Relaxed structures: R-3m PdCoO2(01-12) on R-3c Ni3C(01-12)

4 cells of PdCoO2(01-12) on 3 of Ni3C(01-12), with [20-2-1] along [20-2-1]; the film is strained by +1.4% and −2.5% in the plane and +0.5% along its normal. The learned potential PET-MAD placed the film on the substrate, for up to three pairs of terminations. DFT then relaxed up to 6 Å on each side of the interface, with the rest of the substrate held and the rest of the film rigid, and the same atoms of each slab alone.

The interface (24 C, 20 Co, 72 Ni, 40 O and 20 Pd atoms), relaxed in r2SCAN+rVV10:
176
Lattice="4.548 5.0039 0 -9.096 5.0039 0 0 0 38.4" pbc="T T F"
Ni -1.553 2.644 7.207
Ni -5.267 5.149 7.206
Ni -0.719 5.149 7.206
Ni 3.829 5.15 7.206
Ni -6.101 7.648 7.207
Ni -1.553 7.648 7.207
C 0.037 1.788 7.508
C -6.855 4.29 7.512
C -2.307 4.29 7.512
C 2.241 4.29 7.512
C -4.511 6.792 7.508
C 0.037 6.792 7.508
Ni -3.796 3.384 8.081
Ni 0.752 3.384 8.081
Ni -7.572 5.885 8.081
Ni -3.024 5.885 8.081
Ni 1.524 5.885 8.081
Ni -3.796 8.388 8.081
Ni -0.756 1.56 9.256
Ni -6.063 4.061 9.256
Ni -1.515 4.061 9.256
Ni 3.033 4.061 9.256
Ni -5.304 6.564 9.256
Ni -0.756 6.564 9.256
Ni -3.008 2.212 10.323
Ni 1.54 2.212 10.323
Ni -8.36 4.713 10.322
Ni -3.812 4.713 10.322
Ni 0.736 4.714 10.322
Ni -3.008 7.215 10.323
C 0.008 1.322 10.915
C -6.828 3.824 10.915
C -2.28 3.824 10.915
C 2.268 3.824 10.915
C -4.54 6.326 10.915
C 0.008 6.326 10.915
Ni -5.293 2.928 11.501
Ni -0.745 2.928 11.501
Ni -6.075 5.43 11.5
Ni -1.527 5.43 11.5
Ni 3.021 5.43 11.5
Ni -5.293 7.932 11.501
Ni 0.793 1.088 12.581
Ni -3.067 3.59 12.581
Ni 1.481 3.59 12.581
Ni -3.755 6.092 12.581
Ni 0.793 6.092 12.581
Ni -3.067 8.594 12.581
Ni -1.534 1.761 13.673
Ni -5.288 4.263 13.673
Ni -0.741 4.263 13.673
Ni 3.808 4.263 13.673
Ni -6.082 6.765 13.673
Ni -1.534 6.765 13.673
C 0.002 5.874 14.247
C -2.275 8.377 14.245
C -0.002 0.867 14.258
C -2.268 3.367 14.261
C 2.276 3.37 14.26
C -4.558 5.871 14.263
Ni -3.8 2.47 14.841
Ni 0.737 2.48 14.83
Ni -7.557 4.985 14.827
Ni -3.026 4.971 14.825
Ni 1.538 4.984 14.828
Ni -3.811 7.484 14.817
Ni -0.785 0.631 15.928
Ni -1.504 3.128 15.942
Ni -0.824 5.63 15.888
Ni -6.029 8.15 15.934
Ni -1.459 8.167 15.895
Ni -5.32 5.666 15.951
Ni -3.79 3.832 17.011
Ni 0.753 3.816 16.977
Ni -7.57 6.335 16.982
Ni -3.037 6.318 16.965
Ni 1.529 6.293 17.025
Ni -3.794 8.796 16.985
C -0.048 5.401 17.54
C -0.005 0.387 17.613
C 2.31 2.918 17.631
C -2.245 7.91 17.553
C -2.297 2.897 17.653
C -4.527 5.435 17.678
Ni -0.749 2.009 18.143
Ni -6.064 4.519 18.135
Ni -1.594 4.539 18.141
Ni -0.674 7.058 18.079
Ni 2.987 4.548 18.201
Ni -5.248 7.048 18.229
Ni -8.199 5.165 19.146
Ni 1.392 2.732 19.175
Ni 0.655 5.246 19.198
Ni -2.907 7.592 19.191
Ni -3.008 2.641 19.289
Ni -3.794 5.105 19.295
O -0.489 4.928 20.673
O -1.738 7.447 20.702
O 0.582 2.425 20.803
O -7.399 4.945 20.806
Pd -1.22 1.641 21.211
Co -5.755 4.159 21.221
Pd -2.311 4.167 21.214
Co -0.077 6.65 21.182
Co 1.061 4.124 21.297
Co -6.912 6.651 21.307
Pd -3.471 6.641 21.389
Pd -4.607 9.148 21.352
O -4.113 3.388 21.743
O 2.7 3.375 21.82
O -5.266 5.878 21.798
O 1.557 5.885 21.769
O -6.184 3.949 23.077
O 0.63 3.961 23.135
O -7.322 6.451 23.136
O -0.504 6.463 23.068
Pd -0.014 0.691 23.634
Co -4.548 3.184 23.596
Pd -1.146 3.186 23.622
Co 2.268 3.184 23.64
Co -5.688 5.676 23.626
Pd -2.261 5.679 23.631
Co 1.129 5.697 23.612
Pd -3.406 8.189 23.647
O -2.92 2.42 24.143
O -4.046 4.911 24.149
O 2.762 4.924 24.154
O -5.188 7.414 24.16
O -4.99 2.985 25.44
O 0.694 5.49 25.45
O 1.833 2.985 25.466
O -6.125 5.484 25.457
Co -3.353 2.215 25.981
Pd 0.058 2.218 25.98
Pd -7.901 4.719 25.98
Co -4.49 4.717 25.981
Pd -1.079 4.719 25.98
Co 2.332 4.717 25.981
Co -5.627 7.219 25.981
Pd -2.216 7.221 25.98
O -1.72 1.445 26.514
O -2.857 3.947 26.514
O -3.994 6.449 26.514
O -5.131 8.951 26.514
O -4.921 4.52 27.811
O 1.901 4.52 27.811
O -6.058 7.022 27.811
O 0.764 7.022 27.811
Pd -6.694 3.753 28.32
Pd 0.128 3.753 28.32
Pd -7.831 6.255 28.32
Pd -1.009 6.255 28.32
Co -2.153 1.247 28.352
Co -3.29 3.749 28.352
Co -4.427 6.251 28.352
Co -5.564 8.753 28.352
O -0.516 0.478 28.855
O -1.653 2.98 28.855
O -2.791 5.482 28.855
O -3.928 7.984 28.855
O -3.685 3.568 30.221
O 3.137 3.568 30.221
O -4.822 6.07 30.221
O 2 6.07 30.221
Pd 1.308 2.778 30.642
Pd -6.651 5.28 30.642
Pd 0.171 5.28 30.642
Pd -0.966 7.782 30.642
Co -1.97 2.833 30.661
Co -3.107 5.335 30.661
Co 3.715 5.335 30.661
Co -4.244 7.837 30.661
O -0.429 2.022 31.204
O -1.566 4.524 31.204
O -2.703 7.026 31.204
O -3.84 9.528 31.204

The strained slab of R-3m PdCoO2(01-12) alone (20 Co, 40 O and 20 Pd atoms), relaxed in r2SCAN+rVV10:
80
Lattice="4.548 5.0039 0 -9.096 5.0039 0 0 0 24" pbc="T T F"
O 0.557 2.408 6.797
O -7.402 4.91 6.797
O -0.58 4.91 6.797
O -1.717 7.412 6.797
Pd -1.18 1.651 7.345
Co -5.853 4.103 7.329
Co 0.969 4.103 7.329
Pd -2.317 4.153 7.345
Co -6.99 6.605 7.329
Co -0.168 6.604 7.329
Pd -3.454 6.655 7.345
Pd -4.591 9.157 7.345
O -4.144 3.366 7.785
O 2.678 3.366 7.785
O -5.281 5.868 7.785
O 1.541 5.868 7.785
O -6.185 3.95 9.136
O 0.637 3.95 9.136
O -7.322 6.452 9.136
O -0.5 6.452 9.136
Co -4.545 3.183 9.633
Co 2.276 3.183 9.633
Co -5.683 5.685 9.633
Co 1.139 5.685 9.633
Pd -0.001 0.679 9.658
Pd -1.138 3.181 9.658
Pd -2.275 5.683 9.658
Pd -3.412 8.184 9.658
O -2.91 2.413 10.168
O -4.047 4.915 10.168
O 2.775 4.915 10.168
O -5.184 7.417 10.168
O -4.978 2.985 11.474
O 1.844 2.985 11.474
O -6.115 5.487 11.474
O 0.707 5.487 11.474
Co -3.343 2.215 12.001
Pd 0.069 2.217 12
Pd -7.89 4.719 12
Co -4.48 4.717 12.001
Pd -1.068 4.719 12
Co 2.342 4.717 12.001
Co -5.617 7.219 12.001
Pd -2.205 7.221 12
O -1.709 1.445 12.534
O -2.846 3.947 12.534
O -3.983 6.449 12.534
O -5.12 8.951 12.534
O -4.911 4.52 13.83
O 1.911 4.52 13.83
O -6.048 7.022 13.83
O 0.774 7.022 13.83
Pd -6.684 3.753 14.339
Pd 0.138 3.753 14.339
Pd -7.821 6.255 14.339
Pd -0.999 6.255 14.339
Co -2.142 1.247 14.371
Co -3.279 3.749 14.371
Co -4.416 6.251 14.371
Co -5.553 8.753 14.371
O -0.506 0.478 14.875
O -1.643 2.98 14.875
O -2.78 5.482 14.875
O -3.917 7.984 14.875
O -3.674 3.568 16.241
O 3.147 3.568 16.241
O -4.811 6.07 16.241
O 2.01 6.07 16.241
Co -1.959 2.833 16.68
Pd 1.319 2.778 16.662
Pd -6.64 5.28 16.662
Co -3.096 5.335 16.68
Pd 0.182 5.28 16.662
Co 3.726 5.335 16.68
Co -4.233 7.837 16.68
Pd -0.955 7.782 16.662
O -0.419 2.022 17.224
O -1.556 4.524 17.224
O -2.693 7.026 17.224
O -3.83 9.528 17.224

The interface (24 C, 20 Co, 72 Ni, 40 O and 20 Pd atoms), relaxed in r2SCAN+rVV10:
176
Lattice="4.548 5.0039 0 -9.096 5.0039 0 0 0 38.4" pbc="T T F"
Ni -0.929 1.509 7.107
Ni -5.894 4.01 7.105
Ni -1.346 4.01 7.105
Ni 3.202 4.01 7.105
Ni -5.477 6.512 7.107
Ni -0.929 6.512 7.107
Ni -3.026 2.223 8.092
Ni 1.522 2.223 8.092
Ni -8.342 4.725 8.089
Ni -3.794 4.725 8.089
Ni 0.754 4.725 8.089
Ni -3.026 7.227 8.092
C -0.017 1.326 8.617
C -6.804 3.828 8.617
C -2.256 3.828 8.617
C 2.292 3.828 8.617
C -4.564 6.33 8.617
C -0.017 6.33 8.617
Ni -5.283 2.924 9.292
Ni -0.735 2.924 9.292
Ni -6.086 5.425 9.292
Ni -1.538 5.425 9.292
Ni 3.01 5.425 9.292
Ni -5.283 7.927 9.292
Ni 0.774 1.103 10.33
Ni -3.049 3.605 10.33
Ni 1.499 3.605 10.33
Ni -3.774 6.107 10.33
Ni 0.774 6.107 10.33
Ni -3.049 8.609 10.33
Ni -1.542 1.758 11.437
Ni -5.28 4.26 11.438
Ni -0.732 4.26 11.438
Ni 3.816 4.26 11.438
Ni -6.09 6.762 11.437
Ni -1.542 6.762 11.437
C 0 0.87 11.998
C -2.274 3.372 11.998
C 2.274 3.372 11.998
C -4.548 5.874 11.998
C 0 5.874 11.998
C -2.274 8.376 11.998
Ni -3.808 2.482 12.582
Ni 0.741 2.482 12.582
Ni -7.562 4.984 12.582
Ni -3.015 4.984 12.582
Ni 1.534 4.984 12.582
Ni -3.808 7.486 12.582
Ni -0.793 0.653 13.674
Ni -1.481 3.155 13.674
Ni -5.341 5.657 13.674
Ni -0.793 5.657 13.674
Ni -6.029 8.159 13.674
Ni -1.481 8.159 13.674
Ni -3.802 3.822 14.748
Ni 0.74 3.837 14.749
Ni -3.013 6.332 14.739
Ni -7.574 6.322 14.768
Ni 1.525 6.334 14.753
Ni -3.805 8.828 14.761
C -2.272 2.94 15.341
C 2.27 2.935 15.329
C -4.543 5.435 15.32
C -0.011 0.427 15.352
C 0.003 5.439 15.353
C -2.279 7.929 15.353
Ni -0.754 2.036 15.937
Ni -6.072 4.527 15.911
Ni 3.01 4.541 15.933
Ni -5.297 7.036 15.912
Ni -0.762 7.025 15.947
Ni -1.508 4.528 15.953
Ni -3.078 2.698 17
Ni 1.44 2.73 16.98
Ni -8.325 5.184 17.023
Ni -3.705 5.215 16.962
Ni 0.79 5.224 17.035
Ni -3.067 7.696 17.034
Ni -6.152 5.821 18.039
Ni -5.284 8.399 18.095
Ni -1.444 0.926 18.165
Ni -5.378 3.302 18.157
Ni -0.726 3.409 18.199
Ni -1.509 5.858 18.247
C -4.635 4.945 18.49
C -2.24 2.533 18.644
C -6.798 7.454 18.574
C 0.041 4.968 18.747
C -2.347 7.424 18.763
C -4.54 9.993 18.753
Ni 0.804 1.588 19.232
Ni -3.14 4.073 19.186
Ni 1.654 4.086 19.175
Ni -3.972 6.569 19.171
Ni 0.817 6.562 19.204
Ni -3.044 9.047 19.278
O 2.785 3.975 20.839
O -5.064 6.458 20.796
O -3.956 3.953 20.918
O 1.65 6.464 20.97
Pd -6.885 5.679 21.329
Co -4.635 8.185 21.31
Pd -5.768 3.175 21.363
Co -2.385 3.168 21.434
Co -3.515 5.669 21.407
Co 3.305 5.673 21.358
Pd 1.07 3.163 21.479
Pd -0.083 5.675 21.514
O -0.73 2.396 21.905
O -8.687 4.915 21.873
O -1.871 4.902 21.93
O -3.01 7.419 21.896
O -3.937 5.485 23.235
O 2.889 5.477 23.195
O -5.079 7.984 23.173
O -2.793 2.977 23.254
Co -1.157 2.2 23.74
Pd -5.719 4.715 23.729
Pd -6.837 7.204 23.739
Co -3.444 7.223 23.727
Co -4.573 9.712 23.715
Co -2.301 4.713 23.752
Pd 1.119 4.707 23.765
Pd -0.034 7.226 23.763
O 0.478 1.431 24.265
O -0.661 3.938 24.276
O -1.81 6.453 24.27
O -2.944 8.95 24.259
O -1.601 2.007 25.57
O -2.739 4.512 25.578
O 4.081 4.51 25.557
O -3.879 7.016 25.565
Co 0.033 1.24 26.096
Pd -4.514 3.744 26.095
Co -1.104 3.742 26.096
Pd 2.307 3.744 26.095
Pd -5.651 6.246 26.095
Co -2.241 6.244 26.096
Pd 1.17 6.246 26.095
Co -3.378 8.746 26.096
O 0.53 2.972 26.629
O -7.429 5.474 26.629
O -0.607 5.474 26.629
O -1.744 7.976 26.629
O -0.398 1.043 27.925
O -1.535 3.545 27.925
O -2.672 6.047 27.925
O -3.809 8.549 27.925
Pd -3.308 2.778 28.435
Pd -4.445 5.28 28.435
Pd 2.377 5.28 28.435
Pd -5.582 7.782 28.435
Co 0.097 2.774 28.466
Co -7.862 5.276 28.466
Co -1.04 5.276 28.466
Co -2.177 7.778 28.466
O 1.733 2.005 28.97
O -6.226 4.507 28.97
O 0.596 4.507 28.97
O -0.541 7.009 28.97
O -0.299 2.593 30.336
O -8.258 5.095 30.336
O -1.436 5.095 30.336
O -2.573 7.597 30.336
Pd -2.127 1.803 30.757
Co 1.417 1.858 30.776
Pd -3.264 4.305 30.757
Pd 3.558 4.305 30.757
Co -6.542 4.36 30.776
Co 0.28 4.36 30.776
Pd -4.401 6.807 30.757
Co -0.857 6.862 30.776
O -5.002 3.549 31.319
O 1.82 3.549 31.319
O -6.139 6.051 31.319
O 0.683 6.051 31.319
